Relaxed structures: Pm-3m Cu3Au(110) on Fm-3m CeO2(110)

1 cell of Cu3Au(110) on 1 of CeO2(110), with [001] along [1-10]; the film is strained by +2.9% and +2.9% in the plane and −1.8% along its normal. The learned potential PET-MAD placed the film on the substrate, for up to three pairs of terminations. DFT then relaxed up to 6 Å on each side of the interface, with the rest of the substrate held and the rest of the film rigid, and the same atoms of each slab alone.

The interface (5 Au, 10 Ce, 15 Cu and 20 O atoms), relaxed in r2SCAN+rVV10:
50
Lattice="3.8341 0 0 0 5.4222 0 0 0 44.8" pbc="T T F"
O 0 1.415 7.132
O 3.826 3.987 7.136
Ce 1.918 2.706 7.26
Ce 0.001 5.419 8.895
O 1.92 1.36 9.007
O 1.917 4.057 9.007
O 0.001 1.354 10.923
O 3.833 4.06 10.922
Ce 1.918 2.711 10.967
Ce 0 0 12.831
O 1.917 1.355 12.831
O 1.917 4.067 12.831
O 0 1.355 14.748
Ce 1.917 2.711 14.748
O 0 4.067 14.748
Ce 0 0 16.665
O 1.917 1.355 16.665
O 1.917 4.067 16.665
O 0 1.355 18.582
Ce 1.917 2.711 18.582
O 0 4.067 18.582
Ce 3.833 0.001 20.459
O 1.917 1.356 20.515
O 1.917 4.065 20.514
O 3.833 1.363 22.43
Ce 1.916 2.715 22.448
O 3.833 4.071 22.429
Ce 3.832 0.005 24.195
O 1.915 1.331 24.388
O 1.915 4.101 24.387
Cu 1.912 1.482 26.311
Cu 1.912 3.952 26.311
Au 3.829 0.007 27.418
Cu 3.829 2.718 27.426
Cu 1.911 1.377 28.735
Cu 1.911 4.061 28.735
Cu 3.826 0.009 30.029
Au 3.827 2.72 30.041
Cu 1.91 1.365 31.308
Cu 1.91 4.076 31.308
Au 3.827 0.01 32.601
Cu 3.827 2.721 32.601
Cu 1.91 1.359 33.892
Cu 1.91 4.084 33.893
Au 3.829 2.72 35.14
Cu 3.822 0.009 35.16
Cu 1.912 1.376 36.508
Cu 1.91 4.064 36.508
Au 3.829 0.01 37.696
Cu 3.824 2.721 37.659

The slab of Fm-3m CeO2(110) alone (10 Ce and 20 O atoms), relaxed in r2SCAN+rVV10:
30
Lattice="3.8341 0 0 0 5.4222 0 0 0 30.24" pbc="T T F"
O 0 1.415 6.543
O 3.826 3.987 6.547
Ce 1.918 2.706 6.671
Ce 0.001 5.419 8.307
O 1.92 1.36 8.418
O 1.917 4.057 8.418
O 0.001 1.354 10.334
O 3.833 4.06 10.333
Ce 1.918 2.711 10.378
Ce 0 0 12.243
O 1.917 1.355 12.243
O 1.917 4.067 12.243
O 0 1.355 14.16
Ce 1.917 2.711 14.16
O 0 4.067 14.16
Ce 0 0 16.076
O 1.917 1.355 16.076
O 1.917 4.067 16.076
O 0 1.355 17.994
Ce 1.917 2.711 17.994
O 0 4.067 17.994
Ce 0 0.001 19.878
O 1.917 1.354 19.911
O 1.917 4.069 19.912
O 0 1.352 21.828
O 0.001 4.075 21.829
Ce 1.918 2.713 21.915
Ce 0.002 0.003 23.577
O 1.916 1.288 23.71
O 1.919 4.141 23.71

The strained slab of Pm-3m Cu3Au(110) alone (5 Au and 15 Cu atoms), relaxed in r2SCAN+rVV10:
20
Lattice="3.8341 0 0 0 5.4222 0 0 0 25.6" pbc="T T F"
Cu 1.906 1.489 7.12
Cu 1.906 3.959 7.121
Au 3.823 0.013 8.095
Cu 3.823 2.724 8.134
Cu 1.906 1.354 9.52
Cu 1.906 4.093 9.521
Cu 3.823 0.012 10.747
Au 3.823 2.723 10.768
Cu 1.906 1.367 12.056
Cu 1.906 4.078 12.056
Au 3.824 0.012 13.349
Cu 3.824 2.723 13.349
Cu 1.907 1.361 14.641
Cu 1.906 4.086 14.642
Cu 3.818 0.011 15.909
Au 3.825 2.722 15.889
Cu 1.908 1.378 17.257
Cu 1.906 4.066 17.257
Au 3.825 0.012 18.444
Cu 3.82 2.723 18.408

The interface (5 Au, 10 Ce, 15 Cu and 20 O atoms), relaxed in r2SCAN+rVV10:
50
Lattice="3.8341 0 0 0 5.4222 0 0 0 44.8" pbc="T T F"
O 0 1.415 7.117
O 3.826 3.987 7.122
Ce 1.918 2.706 7.246
Ce 0.001 5.419 8.881
O 1.92 1.36 8.992
O 1.917 4.057 8.993
O 0.001 1.354 10.909
O 3.833 4.06 10.908
Ce 1.918 2.711 10.953
Ce 0 0 12.817
O 1.917 1.355 12.817
O 1.917 4.067 12.817
O 0 1.355 14.734
Ce 1.917 2.711 14.734
O 0 4.067 14.734
Ce 0 0 16.651
O 1.917 1.355 16.651
O 1.917 4.067 16.651
O 0 1.355 18.568
Ce 1.917 2.711 18.568
O 0 4.067 18.568
Ce 0 0.002 20.45
O 1.918 1.356 20.495
O 1.918 4.065 20.506
O 0.002 1.355 22.396
Ce 1.918 2.701 22.428
O 0.001 4.069 22.441
Ce 0.001 5.419 24.192
O 1.919 1.297 24.267
O 1.919 4.074 24.455
Cu 1.919 3.991 26.372
Au 1.919 1.352 26.505
Cu 0.002 2.709 27.671
Cu 0.002 5.388 27.658
Au 1.919 4.054 28.913
Cu 1.918 1.34 28.966
Cu 0.001 2.72 30.248
Cu 0.001 5.396 30.25
Au 1.918 1.349 31.505
Cu 1.918 4.06 31.505
Cu 0.001 2.704 32.798
Cu 0.001 5.415 32.798
Cu 1.917 1.349 34.102
Au 1.92 4.06 34.075
Cu 0.001 0.027 35.3
Cu 0.002 2.673 35.299
Cu 1.918 4.064 36.704
Au 1.92 1.352 36.752
Cu 0.002 2.828 37.7
Cu 0.002 5.298 37.701

The strained slab of Pm-3m Cu3Au(110) alone (5 Au and 15 Cu atoms), relaxed in r2SCAN+rVV10:
20
Lattice="3.8341 0 0 0 5.4222 0 0 0 25.6" pbc="T T F"
Au 1.916 1.343 7.142
Cu 1.916 4.054 7.167
Cu 3.833 2.723 8.333
Cu 3.833 5.385 8.333
Cu 1.917 1.343 9.674
Au 1.917 4.055 9.685
Cu 3.834 0.004 10.943
Cu 3.834 2.685 10.943
Au 1.917 1.345 12.248
Cu 1.917 4.056 12.248
Cu 0 2.701 13.541
Cu 0 5.412 13.541
Cu 1.915 1.346 14.845
Au 1.918 4.056 14.819
Cu 3.834 0.023 16.043
Cu 0 2.669 16.043
Cu 1.917 4.061 17.448
Au 1.918 1.349 17.496
Cu 0 2.824 18.444
Cu 0 5.295 18.444
